Relaxed structures from a DFT study of the aqueous cleavage of the Si-O bond of Si(C3H7)(OH)2-OSiH3 (a cluster model of a low-k film or a silane's monolayer) by F⁻; 3 further explicit waters

They can include metastable forms and fragments. Learned potentials proposed many of the starting structures.

The reactants' complex (3 C, 1 F, 18 H, 6 O and 2 Si atoms, charge -1, singlet), relaxed in B3LYP-D4 in a continuum of water:
30
pbc="F F F"
C 0.208 -2.38 -2.259
C 0.439 -2.988 -0.875
C 1.021 -2.007 0.161
Si -0.015 -0.518 0.556
O 0.033 0.66 -0.602
O 0.475 0.071 2
O -1.601 -0.949 0.627
Si -3.083 -0.927 -0.075
F -0.201 2.45 2.598
O 1.893 3.569 1.611
O 2.24 2.181 -0.691
O -1.694 2.713 0.423
H 1.135 -1.935 -2.658
H -0.554 -1.584 -2.237
H -0.134 -3.144 -2.976
H -0.513 -3.397 -0.494
H 1.121 -3.851 -0.972
H 1.202 -2.537 1.113
H 2.012 -1.647 -0.174
H 0.873 1.19 -0.674
H 0.197 1.006 2.262
H -3.496 -2.318 -0.382
H -4.062 -0.327 0.863
H -3.059 -0.139 -1.331
H 1.685 4.502 1.45
H 1.064 3.177 2.019
H 2.157 2.71 0.147
H 3.055 1.667 -0.587
H -1.197 2.686 1.279
H -1.203 2.067 -0.122

The products' complex (3 C, 1 F, 18 H, 6 O and 2 Si atoms, charge -1, singlet), relaxed in B3LYP-D4 in a continuum of water:
30
pbc="F F F"
C -2.295 -1.602 0.16
C -2.885 -0.235 -0.19
C -2.679 0.841 0.895
Si -0.912 1.222 1.299
O 0.023 1.464 -0.01
O -0.262 0.152 2.346
O 1.358 -0.442 -1
Si 0.818 -1.419 -2.17
F -0.917 2.657 2.074
O 3.692 0.807 -1.087
O 2.408 2.971 0.171
O 1.83 -1.238 1.455
H -1.198 -1.562 0.261
H -2.524 -2.345 -0.621
H -2.699 -1.978 1.115
H -2.446 0.117 -1.14
H -3.966 -0.347 -0.38
H -3.188 0.543 1.829
H -3.156 1.785 0.576
H 0.536 0.674 -0.443
H 0.556 -0.357 2.079
H -0.502 -0.977 -2.711
H 0.639 -2.827 -1.701
H 1.759 -1.477 -3.33
H 2.834 0.287 -1.082
H 4.291 0.308 -0.512
H 2.968 2.277 -0.242
H 1.518 2.559 0.164
H 1.712 -0.99 0.486
H 2.689 -0.868 1.709

An intermediate (3 C, 1 F, 18 H, 6 O and 2 Si atoms, charge -1, singlet), relaxed in B3LYP-D4 in a continuum of water:
30
pbc="F F F"
C -1.523 3.968 0.338
C -1.247 2.528 -0.1
C -0.073 1.886 0.649
Si 0.41 0.112 0.253
O 1.677 -0.175 -0.848
O -0.229 -1.145 1.211
O -0.731 -0.234 -1.005
Si -2.12 -1.061 -1.138
F 1.739 0.239 1.539
O 0.929 -3.573 0.368
O 1.591 -2.559 -2.156
O 3.035 -2.201 1.776
H -0.641 4.611 0.168
H -1.761 4.017 1.414
H -2.37 4.409 -0.214
H -2.159 1.924 0.047
H -1.052 2.508 -1.186
H -0.268 1.924 1.737
H 0.834 2.503 0.508
H 2.387 -2.762 1.297
H 0.173 -1.18 2.091
H -1.911 -2.535 -1.131
H -3.092 -0.74 -0.057
H -2.758 -0.706 -2.435
H 1.157 -3.349 -0.564
H 0.381 -2.81 0.654
H 0.833 -2.558 -2.759
H 1.604 -1.652 -1.756
H 2.55 -0.082 -0.441
H 2.635 -1.307 1.74

A reactant or product on its own (3 C, 12 H, 3 O and 2 Si atoms, singlet), relaxed in B3LYP-D4 in a continuum of water:
20
pbc="F F F"
C 0.09 0.06 -2.946
C -0.041 0.331 -1.447
C -0.519 -0.899 -0.654
Si -0.682 -0.626 1.166
O -1.78 0.548 1.556
O -1.095 -2.072 1.836
O 0.709 -0.097 1.84
Si 1.762 1.129 2.139
H 0.811 -0.753 -3.139
H -0.878 -0.246 -3.378
H 0.435 0.954 -3.489
H 0.933 0.67 -1.053
H -0.74 1.17 -1.286
H 0.175 -1.744 -0.81
H -1.499 -1.239 -1.038
H -2.683 0.461 1.216
H -1.249 -2.122 2.792
H 2.982 0.935 1.318
H 1.143 2.434 1.801
H 2.125 1.107 3.575

A reactant or product on its own (3 C, 1 F, 9 H, 2 O and 1 Si atoms, singlet), relaxed in B3LYP-D4 in a continuum of water:
16
pbc="F F F"
C 1.545 1.842 0.528
C 0.376 1.045 -0.051
C 0.339 -0.409 0.454
Si -1.043 -1.425 -0.208
O -2.476 -0.837 0.309
O -1.133 -1.54 -1.841
F -0.877 -2.941 0.357
H 1.554 2.877 0.149
H 2.51 1.376 0.264
H 1.488 1.885 1.629
H -0.573 1.549 0.202
H 0.438 1.05 -1.153
H 0.274 -0.43 1.557
H 1.283 -0.925 0.199
H -3.306 -1.183 -0.055
H -0.399 -1.934 -2.338
